Relaxed structures: P21/m Pt6Si5(001) on P42/mnm TiO2(100)

4 cells of Pt6Si5(001) on 6 of TiO2(100), with [100] along [001]; the film is strained by −2.2% and −4.2% in the plane and +3.0% along its normal. The learned potential PET-MAD placed the film on the substrate, for up to three pairs of terminations. DFT then relaxed up to 6 Å on each side of the interface, with the rest of the substrate held and the rest of the film rigid, and the same atoms of each slab alone.

The interface (96 O, 48 Pt, 40 Si and 48 Ti atoms), relaxed in r2SCAN+rVV10:
232
Lattice="5.9148 0 0 0 13.7624 0 0 0 48" pbc="T T F"
O 2.956 1.715 6.933
O 5.913 1.715 6.933
O 2.956 6.302 6.933
O 5.913 6.302 6.933
O 2.956 10.89 6.933
O 5.913 10.89 6.933
Ti 1.475 2.211 7.908
Ti 4.433 2.211 7.908
Ti 1.475 6.798 7.908
Ti 4.433 6.798 7.908
Ti 1.475 11.386 7.908
Ti 4.433 11.386 7.908
O 0.003 3.413 8.69
O 2.96 3.413 8.69
O 0.003 8 8.69
O 2.96 8 8.69
O 0.003 12.588 8.69
O 2.96 12.588 8.69
O 1.48 1.005 9.276
O 4.437 1.005 9.276
O 1.48 5.592 9.276
O 4.437 5.592 9.276
O 1.48 10.18 9.276
O 4.437 10.18 9.276
Ti 2.948 4.555 10.15
Ti 5.905 4.555 10.15
Ti 2.948 9.142 10.15
Ti 5.905 9.142 10.15
Ti 2.948 13.73 10.15
Ti 5.905 13.73 10.15
O 1.478 3.74 11.045
O 4.436 3.74 11.045
O 1.478 8.327 11.045
O 4.436 8.327 11.045
O 1.478 12.915 11.045
O 4.436 12.915 11.045
O 0.001 1.45 11.559
O 2.958 1.45 11.559
O 0.001 6.037 11.559
O 2.958 6.037 11.559
O 0.001 10.625 11.559
O 2.958 10.625 11.559
Ti 1.479 2.294 12.463
Ti 4.436 2.294 12.463
Ti 1.479 6.881 12.463
Ti 4.436 6.881 12.463
Ti 1.479 11.469 12.463
Ti 4.436 11.469 12.463
O 0 3.192 13.361
O 2.957 3.192 13.361
O 0 7.779 13.361
O 2.957 7.779 13.361
O 0 12.367 13.361
O 2.957 12.367 13.361
O 1.479 0.898 13.859
O 4.436 0.898 13.859
O 1.479 5.485 13.859
O 4.436 5.485 13.859
O 1.479 10.073 13.859
O 4.436 10.073 13.859
Ti 0 0 14.757
Ti 2.957 0 14.757
Ti 0 4.588 14.757
Ti 2.957 4.588 14.757
Ti 0 9.175 14.757
Ti 2.957 9.175 14.757
O 1.479 3.689 15.655
O 4.436 3.689 15.655
O 1.479 8.277 15.655
O 4.436 8.277 15.655
O 1.479 12.864 15.655
O 4.436 12.864 15.655
O 0 1.396 16.153
O 2.957 1.396 16.153
O 0 5.983 16.153
O 2.957 5.983 16.153
O 0 10.571 16.153
O 2.957 10.571 16.153
Ti 1.479 2.294 17.051
Ti 4.436 2.294 17.051
Ti 1.479 6.881 17.051
Ti 4.436 6.881 17.051
Ti 1.479 11.469 17.051
Ti 4.436 11.469 17.051
O 0 3.192 17.949
O 2.957 3.192 17.949
O 0 7.779 17.949
O 2.957 7.779 17.949
O 0 12.367 17.949
O 2.957 12.367 17.949
O 1.479 0.898 18.447
O 4.436 0.898 18.447
O 1.479 5.485 18.447
O 4.436 5.485 18.447
O 1.479 10.073 18.447
O 4.436 10.073 18.447
Ti 0 0 19.344
Ti 2.957 0 19.344
Ti 0 4.588 19.344
Ti 2.957 4.588 19.344
Ti 0 9.175 19.344
Ti 2.957 9.175 19.344
O 1.472 8.242 20.249
O 4.44 8.244 20.25
O 1.47 3.707 20.258
O 4.44 3.712 20.262
O 1.479 12.865 20.267
O 4.44 12.861 20.261
O 2.965 1.41 20.793
O 5.902 1.42 20.784
O 2.946 5.931 20.836
O 5.909 5.954 20.812
O 0.017 10.542 20.794
O 2.954 10.525 20.813
Ti 4.44 2.349 21.598
Ti 1.463 6.904 21.606
Ti 4.433 6.88 21.596
Ti 4.452 11.459 21.597
Ti 1.458 2.304 21.653
Ti 1.472 11.453 21.668
O 2.952 3.324 22.549
O 2.956 7.875 22.477
O 2.964 12.449 22.53
O 5.902 7.857 22.557
O 0.018 12.482 22.557
O 5.89 3.335 22.666
O 1.497 1.091 23.104
O 4.458 1.126 23.142
O 4.472 10.241 23.148
O 1.457 10.246 23.248
O 1.411 5.651 23.261
O 4.402 5.652 23.263
Ti 5.866 0.008 23.849
Ti 2.904 4.559 23.84
Ti 2.988 9.137 23.773
Ti 3.04 13.75 23.763
Ti 5.843 9.075 23.928
Ti 5.865 4.655 23.967
O 1.579 8.209 24.799
O 4.375 8.435 24.784
O 4.448 13.075 24.767
O 1.569 13.312 24.974
O 1.541 3.835 25.056
O 4.147 3.898 25.145
Si 1.536 7.501 26.343
Si 1.555 0.152 26.564
Si 1.019 3.786 26.643
Si 4.485 3.785 26.8
Si 1.437 10.711 26.855
Pt 5.852 5.886 26.996
Pt 5.827 1.754 27.154
Si 3.965 10.701 27.273
Si 3.68 7.338 27.416
Pt 5.775 8.865 27.406
Si 3.718 0.299 27.516
Pt 5.758 12.512 27.494
Pt 3.648 5.233 28.556
Pt 3.652 2.357 28.752
Pt 1.301 3.836 29.046
Pt 1.417 7.17 29.13
Pt 3.617 9.111 29.12
Pt 1.417 0.424 29.184
Pt 1.282 10.665 29.197
Pt 3.602 12.233 29.155
Si 5.752 5.525 29.786
Si 5.806 2.119 29.863
Si 5.864 8.886 29.959
Si 5.874 12.452 29.999
Si 2.996 3.837 30.729
Si 3.027 0.428 30.817
Si 2.987 7.236 30.807
Si 2.953 10.687 30.936
Pt 4.325 2.134 31.84
Pt 0.735 3.828 31.828
Pt 4.32 5.546 31.784
Pt 0.712 0.397 31.88
Pt 0.712 7.274 31.863
Pt 4.315 8.941 31.917
Pt 0.697 10.708 31.895
Pt 4.314 12.459 31.926
Si 2.075 2.107 32.857
Si 2.075 5.548 32.857
Si 2.075 8.989 32.857
Si 2.075 12.429 32.857
Si 5.049 0.375 33.758
Si 5.049 3.815 33.758
Si 5.049 7.256 33.758
Si 5.049 10.697 33.758
Pt 1.417 0.363 34.577
Pt 1.417 3.804 34.577
Pt 1.417 7.244 34.577
Pt 1.417 10.685 34.577
Pt 3.645 2.09 34.689
Pt 3.645 5.53 34.689
Pt 3.645 8.971 34.689
Pt 3.645 12.412 34.689
Pt 5.289 0.376 36.307
Si 1.24 2.098 36.281
Pt 5.289 3.816 36.307
Si 1.24 5.539 36.281
Pt 5.289 7.257 36.307
Si 1.24 8.979 36.281
Pt 5.289 10.698 36.307
Si 1.24 12.42 36.281
Si 3.843 2.097 37.138
Si 3.843 5.538 37.138
Si 3.843 8.979 37.138
Si 3.843 12.419 37.138
Pt 1.973 2.097 38.514
Pt 1.973 5.537 38.514
Pt 1.973 8.978 38.514
Pt 1.973 12.418 38.514
Si 0.464 0.375 38.819
Si 0.464 3.815 38.819
Si 0.464 7.256 38.819
Si 0.464 10.697 38.819
Pt 4.117 0.378 38.92
Pt 4.117 3.818 38.92
Pt 4.117 7.259 38.92
Pt 4.117 10.7 38.92
Pt 5.803 2.095 40.468
Pt 5.803 5.535 40.468
Pt 5.803 8.976 40.468
Pt 5.803 12.416 40.468
Pt 2.06 0.367 40.934
Pt 2.06 3.808 40.934
Pt 2.06 7.248 40.934
Pt 2.06 10.689 40.934
Si 3.576 2.087 41.051
Si 3.576 5.528 41.051
Si 3.576 8.968 41.051
Si 3.576 12.409 41.051

The strained slab of P21/m Pt6Si5(001) alone (48 Pt and 40 Si atoms), relaxed in r2SCAN+rVV10:
88
Lattice="5.9148 0 0 0 13.7624 0 0 0 28" pbc="T T F"
Si 1.523 0.406 6.803
Si 1.523 7.288 6.804
Si 1.498 3.846 6.9
Si 1.498 10.727 6.9
Si 4.043 3.847 7.178
Si 4.043 10.727 7.177
Pt 5.801 2.039 7.417
Pt 5.801 5.655 7.417
Pt 5.8 8.919 7.418
Pt 5.801 12.536 7.416
Si 3.803 0.407 7.582
Si 3.803 7.288 7.582
Pt 3.647 2.318 9.123
Pt 3.647 5.374 9.12
Pt 3.647 9.199 9.124
Pt 3.647 12.254 9.119
Pt 1.411 0.406 9.283
Pt 1.306 3.847 9.295
Pt 1.411 7.287 9.283
Pt 1.306 10.728 9.295
Si 5.848 2.108 10.05
Si 5.848 5.587 10.049
Si 5.847 12.468 10.049
Si 5.848 8.989 10.05
Si 3.025 0.41 10.933
Si 3.025 7.291 10.932
Si 2.977 3.85 11.012
Si 2.977 10.732 11.012
Pt 0.737 0.414 11.995
Pt 4.327 2.105 12.017
Pt 0.714 3.855 12.014
Pt 4.327 5.6 12.016
Pt 0.737 7.296 11.995
Pt 4.327 8.986 12.018
Pt 0.714 10.736 12.014
Pt 4.327 12.481 12.016
Si 2.081 2.133 12.995
Si 2.081 5.573 12.995
Si 2.081 9.014 12.995
Si 2.081 12.455 12.995
Si 5.055 0.4 13.896
Si 5.055 3.841 13.896
Si 5.055 7.281 13.896
Si 5.055 10.722 13.896
Pt 1.423 0.388 14.715
Pt 1.423 3.829 14.715
Pt 1.423 7.27 14.715
Pt 1.423 10.71 14.715
Pt 3.651 2.115 14.827
Pt 3.651 5.556 14.827
Pt 3.651 8.996 14.827
Pt 3.651 12.437 14.827
Pt 5.295 0.401 16.445
Si 1.247 2.124 16.419
Pt 5.295 3.842 16.445
Si 1.247 5.564 16.419
Pt 5.295 7.282 16.445
Si 1.247 9.005 16.419
Pt 5.295 10.723 16.445
Si 1.247 12.445 16.419
Si 3.849 2.123 17.277
Si 3.849 5.563 17.277
Si 3.849 9.004 17.277
Si 3.849 12.445 17.277
Pt 1.979 2.122 18.653
Pt 1.979 5.563 18.653
Pt 1.979 9.003 18.653
Pt 1.979 12.444 18.653
Si 0.47 0.4 18.957
Si 0.47 3.841 18.957
Si 0.47 7.281 18.957
Si 0.47 10.722 18.957
Pt 4.123 0.403 19.058
Pt 4.123 3.844 19.058
Pt 4.123 7.284 19.058
Pt 4.123 10.725 19.058
Pt 5.809 2.12 20.607
Pt 5.809 5.561 20.607
Pt 5.809 9.001 20.607
Pt 5.809 12.442 20.607
Pt 2.066 0.393 21.072
Pt 2.066 3.833 21.072
Pt 2.066 7.274 21.072
Pt 2.066 10.714 21.072
Si 3.583 2.112 21.19
Si 3.583 5.553 21.19
Si 3.583 8.994 21.19
Si 3.583 12.434 21.19

The interface (96 O, 48 Pt, 40 Si and 48 Ti atoms), relaxed in r2SCAN+rVV10:
232
Lattice="5.9148 0 0 0 13.7624 0 0 0 48" pbc="T T F"
O 2.956 1.715 6.747
O 5.913 1.715 6.747
O 2.956 6.302 6.747
O 5.913 6.302 6.747
O 2.956 10.89 6.747
O 5.913 10.89 6.747
Ti 1.475 2.211 7.722
Ti 4.433 2.211 7.722
Ti 1.475 6.798 7.722
Ti 4.433 6.798 7.722
Ti 1.475 11.386 7.722
Ti 4.433 11.386 7.722
O 0.003 3.413 8.504
O 2.96 3.413 8.504
O 0.003 8 8.504
O 2.96 8 8.504
O 0.003 12.588 8.504
O 2.96 12.588 8.504
O 1.48 1.005 9.091
O 4.437 1.005 9.091
O 1.48 5.592 9.091
O 4.437 5.592 9.091
O 1.48 10.18 9.091
O 4.437 10.18 9.091
Ti 2.948 4.555 9.964
Ti 5.905 4.555 9.964
Ti 2.948 9.142 9.964
Ti 5.905 9.142 9.964
Ti 2.948 13.73 9.964
Ti 5.905 13.73 9.964
O 1.478 3.74 10.859
O 4.436 3.74 10.859
O 1.478 8.327 10.859
O 4.436 8.327 10.859
O 1.478 12.915 10.859
O 4.436 12.915 10.859
O 0.001 1.45 11.373
O 2.958 1.45 11.373
O 0.001 6.037 11.373
O 2.958 6.037 11.373
O 0.001 10.625 11.373
O 2.958 10.625 11.373
Ti 1.479 2.294 12.278
Ti 4.436 2.294 12.278
Ti 1.479 6.881 12.278
Ti 4.436 6.881 12.278
Ti 1.479 11.469 12.278
Ti 4.436 11.469 12.278
O 0 3.192 13.175
O 2.957 3.192 13.175
O 0 7.779 13.175
O 2.957 7.779 13.175
O 0 12.367 13.175
O 2.957 12.367 13.175
O 1.479 0.898 13.673
O 4.436 0.898 13.673
O 1.479 5.485 13.673
O 4.436 5.485 13.673
O 1.479 10.073 13.673
O 4.436 10.073 13.673
Ti 0 0 14.571
Ti 2.957 0 14.571
Ti 0 4.588 14.571
Ti 2.957 4.588 14.571
Ti 0 9.175 14.571
Ti 2.957 9.175 14.571
O 1.479 3.689 15.469
O 4.436 3.689 15.469
O 1.479 8.277 15.469
O 4.436 8.277 15.469
O 1.479 12.864 15.469
O 4.436 12.864 15.469
O 0 1.396 15.967
O 2.957 1.396 15.967
O 0 5.983 15.967
O 2.957 5.983 15.967
O 0 10.571 15.967
O 2.957 10.571 15.967
Ti 1.479 2.294 16.865
Ti 4.436 2.294 16.865
Ti 1.479 6.881 16.865
Ti 4.436 6.881 16.865
Ti 1.479 11.469 16.865
Ti 4.436 11.469 16.865
O 0 3.192 17.763
O 2.957 3.192 17.763
O 0 7.779 17.763
O 2.957 7.779 17.763
O 0 12.367 17.763
O 2.957 12.367 17.763
O 1.479 0.898 18.261
O 4.436 0.898 18.261
O 1.479 5.485 18.261
O 4.436 5.485 18.261
O 1.479 10.073 18.261
O 4.436 10.073 18.261
Ti 0 0 19.159
Ti 2.957 0 19.159
Ti 0 4.588 19.159
Ti 2.957 4.588 19.159
Ti 0 9.175 19.159
Ti 2.957 9.175 19.159
O 4.438 8.286 20.049
O 1.475 3.699 20.096
O 4.433 3.698 20.101
O 1.47 8.295 20.06
O 1.478 12.864 20.059
O 4.435 12.869 20.069
O 2.954 1.393 20.637
O 5.904 1.391 20.637
O 0.004 5.996 20.585
O 2.938 6.001 20.58
O 2.966 10.55 20.613
O 5.905 10.561 20.604
Ti 1.472 2.305 21.434
Ti 1.479 6.908 21.367
Ti 1.476 11.464 21.391
Ti 4.431 2.289 21.504
Ti 4.472 6.904 21.465
Ti 4.44 11.45 21.482
O 2.951 7.908 22.282
O 0.013 12.48 22.332
O 2.942 12.482 22.314
O 2.951 3.284 22.447
O 5.895 3.309 22.418
O 5.91 7.895 22.377
O 4.394 5.65 22.888
O 1.468 1.07 22.977
O 1.474 5.7 22.951
O 1.483 10.265 22.963
O 4.447 10.274 23.031
O 4.439 1.069 23.075
Ti 0.03 4.648 23.635
Ti 2.957 9.124 23.593
Ti 2.861 4.586 23.7
Ti 0.063 13.693 23.675
Ti 2.91 13.691 23.653
Ti 0.116 9.173 23.786
O 1.566 8.477 24.646
O 1.489 13.035 24.633
O 1.41 3.994 24.699
O 4.388 8.285 24.653
O 4.402 12.829 24.653
O 4.391 4.373 24.939
Si 4.565 12.138 26.185
Si 4.612 8.209 26.328
Si 4.592 4.828 26.566
Pt 5.713 10.212 26.823
Si 4.745 1.54 26.943
Pt 0.344 3.285 27.134
Pt 0.123 6.557 27.097
Pt 0.226 13.496 27.183
Pt 2.517 7.975 27.344
Pt 2.584 12.131 27.4
Pt 2.514 1.385 27.531
Pt 2.541 5.03 27.618
Si 1.868 10.057 28.06
Pt 4.243 3.172 29.02
Pt 4.027 10.098 29.01
Si 1.976 3.202 29.161
Pt 4.239 6.699 29.158
Pt 4.264 13.489 29.173
Pt 0.468 8.565 29.337
Si 1.899 6.729 29.373
Pt 0.52 11.608 29.384
Si 1.943 13.459 29.387
Pt 0.478 1.474 29.482
Pt 0.45 4.929 29.483
Si 4.502 1.49 30.846
Si 4.484 4.95 30.841
Si 4.489 8.479 30.767
Si 4.505 11.701 30.769
Pt 3.002 3.227 31.622
Pt 2.98 6.703 31.632
Si 1.127 8.428 31.629
Si 1.179 1.483 31.709
Si 1.155 4.944 31.71
Pt 2.979 10.092 31.688
Si 1.148 11.771 31.657
Pt 3.003 13.496 31.65
Pt 4.612 1.492 33.272
Pt 4.612 4.933 33.272
Pt 4.612 8.373 33.272
Pt 4.612 11.814 33.272
Pt 0.926 3.207 33.387
Pt 0.926 6.648 33.387
Pt 0.926 10.089 33.387
Pt 0.926 13.529 33.387
Si 3.207 3.218 34.205
Si 3.207 6.658 34.205
Si 3.207 10.099 34.205
Si 3.207 13.54 34.205
Si 0.27 1.511 35.106
Si 0.27 4.952 35.106
Si 0.27 8.392 35.106
Si 0.27 11.833 35.106
Pt 3.942 1.489 36.076
Pt 1.633 3.239 36.148
Pt 3.942 4.93 36.076
Pt 1.633 6.679 36.148
Pt 3.942 8.37 36.076
Pt 1.633 10.12 36.148
Pt 3.942 11.811 36.076
Pt 1.633 13.56 36.148
Si 5.275 3.213 37.144
Si 5.275 6.654 37.144
Si 5.275 10.094 37.144
Si 5.275 13.535 37.144
Si 2.395 1.498 38.047
Si 2.395 4.938 38.047
Si 2.395 8.379 38.047
Si 2.395 11.82 38.047
Pt 4.611 1.499 38.915
Pt 0.979 3.217 38.862
Pt 4.611 4.939 38.915
Pt 0.979 6.658 38.862
Pt 4.611 8.38 38.915
Pt 0.979 10.098 38.862
Pt 4.611 11.821 38.915
Pt 0.979 13.539 38.862
Pt 2.503 1.497 40.679
Si 4.362 3.216 40.717
Pt 2.503 4.938 40.679
Si 4.362 6.657 40.717
Pt 2.503 8.378 40.679
Si 4.362 10.098 40.717
Pt 2.503 11.819 40.679
Si 4.362 13.538 40.717
Si 0.857 3.212 41.261
Si 0.857 6.653 41.261
Si 0.857 10.094 41.261
Si 0.857 13.534 41.261

The strained slab of P21/m Pt6Si5(001) alone (48 Pt and 40 Si atoms), relaxed in r2SCAN+rVV10:
88
Lattice="5.9148 0 0 0 13.7624 0 0 0 28" pbc="T T F"
Si 4.683 1.505 6.727
Si 4.685 4.944 6.728
Si 4.685 8.386 6.729
Si 4.686 11.829 6.729
Pt 0.262 3.224 6.992
Pt 0.261 6.665 6.989
Pt 0.261 10.107 6.989
Pt 0.262 13.55 6.991
Pt 2.486 1.504 7.412
Pt 2.486 4.939 7.41
Pt 2.485 8.382 7.405
Pt 2.486 11.829 7.407
Pt 4.217 3.222 8.969
Pt 4.215 6.662 8.968
Pt 4.214 10.104 8.969
Pt 4.217 13.545 8.967
Si 1.948 3.222 9.096
Si 1.946 6.663 9.086
Si 1.945 10.104 9.079
Si 1.949 13.545 9.093
Pt 0.439 1.502 9.367
Pt 0.439 4.942 9.365
Pt 0.438 8.383 9.365
Pt 0.439 11.826 9.365
Si 4.484 4.946 10.75
Si 4.481 8.386 10.748
Si 4.483 11.825 10.749
Si 4.484 1.504 10.751
Pt 3 3.226 11.545
Pt 2.999 6.666 11.545
Pt 2.999 10.107 11.546
Pt 3 13.547 11.545
Si 1.154 1.503 11.603
Si 1.153 4.945 11.602
Si 1.153 8.385 11.601
Si 1.153 11.824 11.602
Pt 4.622 1.503 13.187
Pt 4.622 4.943 13.187
Pt 4.622 8.384 13.187
Pt 4.622 11.825 13.187
Pt 0.937 3.218 13.302
Pt 0.937 6.659 13.302
Pt 0.937 10.099 13.302
Pt 0.937 13.54 13.302
Si 3.218 3.228 14.119
Si 3.218 6.669 14.119
Si 3.218 10.109 14.119
Si 3.218 13.55 14.119
Si 0.28 1.522 15.02
Si 0.28 4.962 15.02
Si 0.28 8.403 15.02
Si 0.28 11.843 15.02
Pt 3.952 1.5 15.991
Pt 3.952 4.94 15.991
Pt 3.952 8.381 15.991
Pt 3.952 11.821 15.991
Pt 1.643 3.249 16.062
Pt 1.643 6.69 16.062
Pt 1.643 10.13 16.062
Pt 1.643 13.571 16.062
Si 5.285 3.224 17.058
Si 5.285 6.664 17.058
Si 5.285 10.105 17.058
Si 5.285 13.545 17.058
Si 2.405 1.508 17.961
Si 2.405 4.949 17.961
Si 2.405 8.389 17.961
Si 2.405 11.83 17.961
Pt 4.622 1.509 18.829
Pt 0.989 3.228 18.776
Pt 4.622 4.95 18.829
Pt 0.989 6.668 18.776
Pt 4.622 8.39 18.829
Pt 0.989 10.109 18.776
Pt 4.622 11.831 18.829
Pt 0.989 13.55 18.776
Pt 2.513 1.507 20.594
Si 4.372 3.227 20.631
Pt 2.513 4.948 20.594
Si 4.372 6.667 20.631
Pt 2.513 8.389 20.594
Si 4.372 10.108 20.631
Pt 2.513 11.829 20.594
Si 4.372 13.549 20.631
Si 0.868 3.223 21.175
Si 0.868 6.663 21.175
Si 0.868 10.104 21.175
Si 0.868 13.545 21.175

The interface (96 O, 48 Pt, 40 Si and 48 Ti atoms), relaxed in r2SCAN+rVV10:
232
Lattice="5.9148 0 0 0 13.7624 0 0 0 48" pbc="T T F"
O 2.956 1.715 6.963
O 5.913 1.715 6.963
O 2.956 6.302 6.963
O 5.913 6.302 6.963
O 2.956 10.89 6.963
O 5.913 10.89 6.963
Ti 1.475 2.211 7.938
Ti 4.433 2.211 7.938
Ti 1.475 6.798 7.938
Ti 4.433 6.798 7.938
Ti 1.475 11.386 7.938
Ti 4.433 11.386 7.938
O 0.003 3.413 8.72
O 2.96 3.413 8.72
O 0.003 8 8.72
O 2.96 8 8.72
O 0.003 12.588 8.72
O 2.96 12.588 8.72
O 1.48 1.005 9.306
O 4.437 1.005 9.306
O 1.48 5.592 9.306
O 4.437 5.592 9.306
O 1.48 10.18 9.306
O 4.437 10.18 9.306
Ti 2.948 4.555 10.18
Ti 5.905 4.555 10.18
Ti 2.948 9.142 10.18
Ti 5.905 9.142 10.18
Ti 2.948 13.73 10.18
Ti 5.905 13.73 10.18
O 1.478 3.74 11.075
O 4.436 3.74 11.075
O 1.478 8.327 11.075
O 4.436 8.327 11.075
O 1.478 12.915 11.075
O 4.436 12.915 11.075
O 0.001 1.45 11.589
O 2.958 1.45 11.589
O 0.001 6.037 11.589
O 2.958 6.037 11.589
O 0.001 10.625 11.589
O 2.958 10.625 11.589
Ti 1.479 2.294 12.493
Ti 4.436 2.294 12.493
Ti 1.479 6.881 12.493
Ti 4.436 6.881 12.493
Ti 1.479 11.469 12.493
Ti 4.436 11.469 12.493
O 0 3.192 13.391
O 2.957 3.192 13.391
O 0 7.779 13.391
O 2.957 7.779 13.391
O 0 12.367 13.391
O 2.957 12.367 13.391
O 1.479 0.898 13.889
O 4.436 0.898 13.889
O 1.479 5.485 13.889
O 4.436 5.485 13.889
O 1.479 10.073 13.889
O 4.436 10.073 13.889
Ti 0 0 14.787
Ti 2.957 0 14.787
Ti 0 4.588 14.787
Ti 2.957 4.588 14.787
Ti 0 9.175 14.787
Ti 2.957 9.175 14.787
O 1.479 3.689 15.685
O 4.436 3.689 15.685
O 1.479 8.277 15.685
O 4.436 8.277 15.685
O 1.479 12.864 15.685
O 4.436 12.864 15.685
O 0 1.396 16.183
O 2.957 1.396 16.183
O 0 5.983 16.183
O 2.957 5.983 16.183
O 0 10.571 16.183
O 2.957 10.571 16.183
Ti 1.479 2.294 17.081
Ti 4.436 2.294 17.081
Ti 1.479 6.881 17.081
Ti 4.436 6.881 17.081
Ti 1.479 11.469 17.081
Ti 4.436 11.469 17.081
O 0 3.192 17.979
O 2.957 3.192 17.979
O 0 7.779 17.979
O 2.957 7.779 17.979
O 0 12.367 17.979
O 2.957 12.367 17.979
O 1.479 0.898 18.477
O 4.436 0.898 18.477
O 1.479 5.485 18.477
O 4.436 5.485 18.477
O 1.479 10.073 18.477
O 4.436 10.073 18.477
Ti 0 0 19.375
Ti 2.957 0 19.375
Ti 0 4.588 19.375
Ti 2.957 4.588 19.375
Ti 0 9.175 19.375
Ti 2.957 9.175 19.375
O 1.481 3.69 20.328
O 4.437 3.691 20.339
O 1.481 8.294 20.278
O 4.434 8.287 20.28
O 1.479 12.856 20.273
O 4.437 12.854 20.282
O 2.96 5.998 20.788
O 5.912 5.993 20.793
O 2.966 10.55 20.817
O 5.906 10.537 20.829
O 2.971 1.377 20.865
O 5.909 1.371 20.873
Ti 1.48 6.91 21.582
Ti 4.431 6.902 21.636
Ti 1.478 11.469 21.604
Ti 1.482 2.296 21.661
Ti 4.435 2.283 21.732
Ti 4.44 11.473 21.659
O 0.015 12.465 22.541
O 2.946 12.457 22.546
O 0.01 7.899 22.556
O 2.943 7.9 22.595
O 0.02 3.264 22.693
O 2.948 3.278 22.701
O 1.487 5.692 23.113
O 4.436 5.675 23.126
O 1.506 1.016 23.232
O 1.486 10.248 23.189
O 4.418 10.239 23.236
O 4.433 1.018 23.312
Ti 0.03 9.161 23.833
Ti 0.054 4.642 23.86
Ti 2.922 4.657 23.871
Ti 2.915 9.147 23.909
Ti 2.924 13.633 23.915
Ti 0.066 13.695 23.888
O 4.467 12.755 24.865
O 1.475 12.918 24.898
O 4.46 8.443 24.975
O 1.434 8.528 24.98
O 1.478 4.244 25.074
O 4.457 4.3 25.096
Si 4.604 11.993 26.376
Si 4.57 4.816 26.732
Si 4.471 8.39 26.69
Pt 0.895 11.882 26.993
Pt 0.925 4.903 27.139
Pt 0.891 8.307 27.074
Pt 0.994 1.367 27.182
Si 4.643 1.394 27.246
Pt 3.153 6.567 27.334
Pt 3.295 10.33 27.359
Pt 3.156 3.125 27.491
Pt 3.122 13.429 27.489
Si 1.249 10.109 28.556
Si 1.173 3.151 28.736
Si 1.173 6.646 28.776
Si 1.1 13.436 28.83
Si 4.059 6.652 29.462
Pt 5.649 8.515 29.589
Pt 5.623 11.583 29.645
Si 4.054 13.464 29.579
Pt 5.612 1.558 29.72
Pt 5.644 4.816 29.665
Si 3.608 10.043 29.733
Si 3.704 3.191 29.771
Pt 1.251 6.641 31.229
Pt 1.254 13.472 31.239
Pt 1.381 3.188 31.262
Pt 3.552 5.068 31.314
Pt 3.575 8.171 31.299
Pt 1.394 10.045 31.281
Pt 3.519 1.323 31.369
Pt 3.552 11.894 31.357
Si 5.829 1.458 32.175
Si 5.829 4.899 32.175
Si 5.829 8.34 32.175
Si 5.829 11.78 32.175
Si 2.892 3.165 33.077
Si 2.892 6.606 33.077
Si 2.892 10.046 33.077
Si 2.892 13.487 33.077
Pt 0.649 3.187 34.047
Pt 0.649 6.628 34.047
Pt 0.649 10.069 34.047
Pt 0.649 13.509 34.047
Pt 4.255 1.438 34.119
Pt 4.255 4.878 34.119
Pt 4.255 8.319 34.119
Pt 4.255 11.759 34.119
Si 2.006 1.459 35.088
Si 2.006 4.9 35.088
Si 2.006 8.341 35.088
Si 2.006 11.781 35.088
Si 4.98 3.167 35.988
Si 4.98 6.608 35.988
Si 4.98 10.049 35.988
Si 4.98 13.489 35.988
Pt 1.367 3.169 36.793
Pt 1.367 6.609 36.793
Pt 1.367 10.05 36.793
Pt 1.367 13.491 36.793
Pt 3.572 1.449 36.935
Pt 3.572 4.89 36.935
Pt 3.572 8.33 36.935
Pt 3.572 11.771 36.935
Si 1.104 1.452 38.547
Pt 5.215 3.17 38.49
Si 1.104 4.892 38.547
Pt 5.215 6.61 38.49
Si 1.104 8.333 38.547
Pt 5.215 10.051 38.49
Si 1.104 11.773 38.547
Pt 5.215 13.492 38.49
Si 3.712 1.451 39.422
Si 3.712 4.891 39.422
Si 3.712 8.332 39.422
Si 3.712 11.773 39.422
Pt 1.759 1.455 40.82
Pt 1.759 4.896 40.82
Pt 1.759 8.336 40.82
Pt 1.759 11.777 40.82
Si 0.243 3.174 40.884
Si 0.243 6.615 40.884
Si 0.243 10.055 40.884
Si 0.243 13.496 40.884
Pt 3.893 3.171 41.059
Pt 3.893 6.612 41.059
Pt 3.893 10.052 41.059
Pt 3.893 13.493 41.059
